Relaxed structures: Fm-3m TiC(100) on P6/mmm TaB2(10-11)

7 cells of TiC(100) on 5 of TaB2(10-11), with [011] along [1-210]; the film is strained by +3.8% and −3.6% in the plane and +0.3% along its normal. The learned potential PET-MAD placed the film on the substrate, for up to three pairs of terminations. DFT then relaxed up to 6 Å on each side of the interface, with the rest of the substrate held and the rest of the film rigid, and the same atoms of each slab alone.

The interface (60 B, 42 C, 30 Ta and 42 Ti atoms), relaxed in r2SCAN+rVV10:
174
Lattice="3.082 0 0 -1.541 21.2617 0 0 0 38.4" pbc="T T F"
B 0.002 1.838 7.295
B 1.543 6.091 7.295
B 0.002 10.343 7.295
B 1.543 14.595 7.295
B 0.002 18.848 7.295
B 1.542 2.491 7.571
B 0.001 6.744 7.571
B 1.542 10.996 7.571
B 0.001 15.248 7.571
B 1.542 19.501 7.571
Ta 1.542 0.058 7.701
Ta 0.001 4.311 7.701
Ta 1.542 8.563 7.701
Ta 0.001 12.815 7.701
Ta 1.542 17.067 7.701
B 1.542 3.587 9.337
B 0.001 7.839 9.337
B 1.542 12.091 9.337
B 0.001 16.344 9.337
B 1.542 20.596 9.337
Ta 0.002 1.771 9.692
Ta 1.543 6.023 9.692
Ta 0.002 10.276 9.692
Ta 1.543 14.528 9.692
Ta 0.002 18.78 9.692
B 0 4.177 10.016
B 1.541 8.43 10.016
B 0 12.682 10.016
B 1.541 16.934 10.016
B 0 21.187 10.016
B 1.541 1.073 11.407
B 0 5.325 11.407
B 1.541 9.577 11.407
B 0 13.829 11.407
B 1.541 18.082 11.407
Ta 1.541 3.482 11.749
Ta 0 7.734 11.749
Ta 1.541 11.986 11.749
Ta 0 16.238 11.749
Ta 1.541 20.491 11.749
B 0 1.632 12.098
B 1.541 5.884 12.098
B 0 10.136 12.098
B 1.541 14.389 12.098
B 0 18.641 12.098
B 0 2.749 13.483
B 1.541 7.001 13.483
B 0 11.253 13.483
B 1.541 15.506 13.483
B 0 19.758 13.483
Ta 1.535 0.91 13.812
Ta 0.004 5.159 13.848
Ta 1.554 9.414 13.795
Ta 0.006 13.668 13.793
Ta 1.532 17.908 13.842
B 1.553 11.828 14.135
B 1.54 3.329 14.185
B 0.01 7.561 14.175
B 0 16.076 14.174
B 1.528 20.308 14.187
B 3.06 0.16 15.544
B 0.027 8.694 15.535
B 1.569 12.953 15.5
B 1.547 4.451 15.598
B -0.022 17.184 15.579
Ta 0.038 11.1 15.832
Ta -0.009 2.607 15.901
Ta 1.566 6.854 15.93
Ta 1.54 15.346 15.882
Ta -0.036 19.56 15.932
B 1.512 0.748 16.232
B 1.58 9.296 16.199
B 0.037 13.488 16.208
B 1.497 17.704 16.339
B 0.012 4.984 16.356
B 1.515 1.922 17.519
B 1.595 10.435 17.604
B 0.047 14.629 17.573
B 1.454 18.834 17.737
B 0.038 6.166 17.75
Ta 3.033 0.02 17.931
Ta 0.053 8.615 17.895
Ta 1.62 12.77 17.855
Ta 1.558 4.378 18.078
Ta -0.093 16.971 18.056
B 1.595 6.842 18.408
B 0.056 10.935 18.366
B 1.607 14.987 18.446
B -0.102 19.426 18.42
B 1.498 1.883 19.112
C 1.622 8.011 19.563
C -0.129 20.431 19.655
C 1.726 13.957 19.752
Ti 0.07 6.326 20.218
Ti 1.294 18.695 20.213
C 1.569 4.875 20.335
C -0.334 17.186 20.305
Ti 0.364 12.466 20.447
Ti -0.007 3.451 20.547
Ti 0.3 9.575 20.501
C 1.871 11.001 20.475
Ti 1.142 15.785 20.492
Ti 2.973 0.52 20.593
C 1.477 1.935 20.584
C 0.151 6.536 22.417
Ti 1.607 5.02 22.543
C 0.563 12.606 22.544
C 0.931 15.653 22.531
Ti -0.44 17.226 22.529
C 1.188 18.73 22.455
C 2.905 0.429 22.608
C -0.01 3.502 22.597
Ti 1.793 8.01 22.647
C 0.343 9.505 22.554
Ti 1.976 11.055 22.62
Ti 1.451 1.974 22.673
Ti -0.835 14.1 22.671
Ti -0.276 20.185 22.676
Ti -0.01 3.505 24.743
C 1.625 5.015 24.711
Ti 0.182 6.504 24.741
C 1.823 8.021 24.7
C 2.038 11.068 24.727
C -0.8 14.121 24.707
Ti 0.884 15.664 24.74
C -0.529 17.167 24.696
Ti 1.127 18.665 24.736
C -0.313 20.185 24.72
Ti 2.873 0.459 24.778
C 1.428 1.967 24.763
Ti 0.39 9.555 24.75
Ti 0.609 12.582 24.755
C 2.846 0.447 26.899
Ti 1.414 1.966 26.889
C -0.016 3.484 26.899
Ti 1.634 5.003 26.889
C 0.204 6.522 26.899
Ti 1.854 8.041 26.889
C 0.424 9.559 26.899
Ti 2.075 11.078 26.889
C 0.644 12.597 26.899
Ti -0.787 14.116 26.889
C 0.864 15.634 26.899
Ti -0.567 17.153 26.889
C 1.085 18.671 26.899
Ti -0.347 20.19 26.889
Ti 2.846 0.45 29.035
Ti -0.016 3.487 29.035
Ti 0.205 6.524 29.035
Ti 0.425 9.562 29.035
Ti 0.645 12.599 29.035
Ti 0.865 15.636 29.035
Ti 1.085 18.674 29.035
C 1.412 1.964 29.055
C 1.632 5.001 29.055
C 1.852 8.039 29.055
C 2.072 11.076 29.055
C -0.79 14.113 29.055
C -0.569 17.151 29.055
C -0.349 20.188 29.055
Ti 1.414 1.966 31.13
Ti 1.634 5.003 31.13
Ti 1.854 8.041 31.13
Ti 2.074 11.078 31.13
Ti -0.788 14.115 31.13
Ti -0.568 17.153 31.13
Ti -0.348 20.19 31.13
C 2.845 0.447 31.231
C -0.017 3.484 31.231
C 0.203 6.522 31.231
C 0.424 9.559 31.231
C 0.644 12.596 31.231
C 0.864 15.634 31.231
C 1.084 18.671 31.231

The strained slab of Fm-3m TiC(100) alone (42 C and 42 Ti atoms), relaxed in r2SCAN+rVV10:
84
Lattice="3.082 0 0 -1.541 21.2617 0 0 0 24" pbc="T T F"
C 1.453 1.96 6.57
C 1.673 4.998 6.57
C 1.893 8.036 6.57
C 2.114 11.073 6.57
C -0.748 14.11 6.57
C -0.528 17.148 6.57
C -0.308 20.185 6.57
Ti 2.885 0.444 6.672
Ti 0.023 3.481 6.672
Ti 0.243 6.518 6.672
Ti 0.464 9.556 6.672
Ti 0.684 12.593 6.672
Ti 0.904 15.63 6.672
Ti 1.124 18.668 6.672
C 2.885 0.443 8.746
C 0.023 3.48 8.746
C 0.243 6.518 8.746
C 0.463 9.555 8.746
C 0.683 12.592 8.746
C 0.904 15.63 8.746
C 1.124 18.667 8.746
Ti 1.454 1.962 8.778
Ti 1.674 4.999 8.778
Ti 1.894 8.037 8.778
Ti 2.115 11.074 8.778
Ti -0.747 14.111 8.778
Ti -0.527 17.149 8.778
Ti -0.307 20.186 8.778
Ti 2.886 0.443 10.924
C 1.454 1.961 10.909
Ti 0.024 3.481 10.924
C 1.674 4.998 10.909
Ti 0.244 6.518 10.924
C 1.894 8.036 10.909
Ti 0.464 9.555 10.924
C 2.114 11.073 10.909
Ti 0.684 12.593 10.924
C -0.747 14.111 10.909
Ti 0.904 15.63 10.924
C -0.527 17.148 10.909
Ti 1.125 18.668 10.924
C -0.307 20.185 10.909
C 2.886 0.443 13.088
Ti 1.454 1.962 13.078
C 0.024 3.48 13.088
Ti 1.675 4.999 13.078
C 0.244 6.517 13.088
Ti 1.895 8.036 13.078
C 0.464 9.555 13.088
Ti 2.115 11.074 13.078
C 0.685 12.592 13.088
Ti -0.747 14.111 13.078
C 0.905 15.63 13.088
Ti -0.527 17.149 13.078
C 1.125 18.667 13.088
Ti -0.307 20.186 13.078
Ti 2.886 0.445 15.224
C 1.452 1.959 15.243
Ti 0.025 3.482 15.224
C 1.672 4.997 15.243
Ti 0.245 6.52 15.224
C 1.892 8.034 15.243
Ti 0.465 9.557 15.224
C 2.113 11.072 15.243
Ti 0.685 12.595 15.224
C -0.749 14.109 15.243
Ti 0.905 15.632 15.224
C -0.529 17.146 15.243
Ti 1.125 18.669 15.224
C -0.309 20.184 15.243
Ti 1.454 1.961 17.319
Ti 1.674 4.999 17.319
Ti 1.894 8.036 17.319
Ti 2.114 11.074 17.319
Ti -0.748 14.111 17.319
Ti -0.527 17.148 17.319
Ti -0.307 20.186 17.319
C 2.885 0.442 17.42
C 0.024 3.48 17.42
C 0.244 6.517 17.42
C 0.464 9.555 17.42
C 0.684 12.592 17.42
C 0.904 15.629 17.42
C 1.124 18.667 17.42
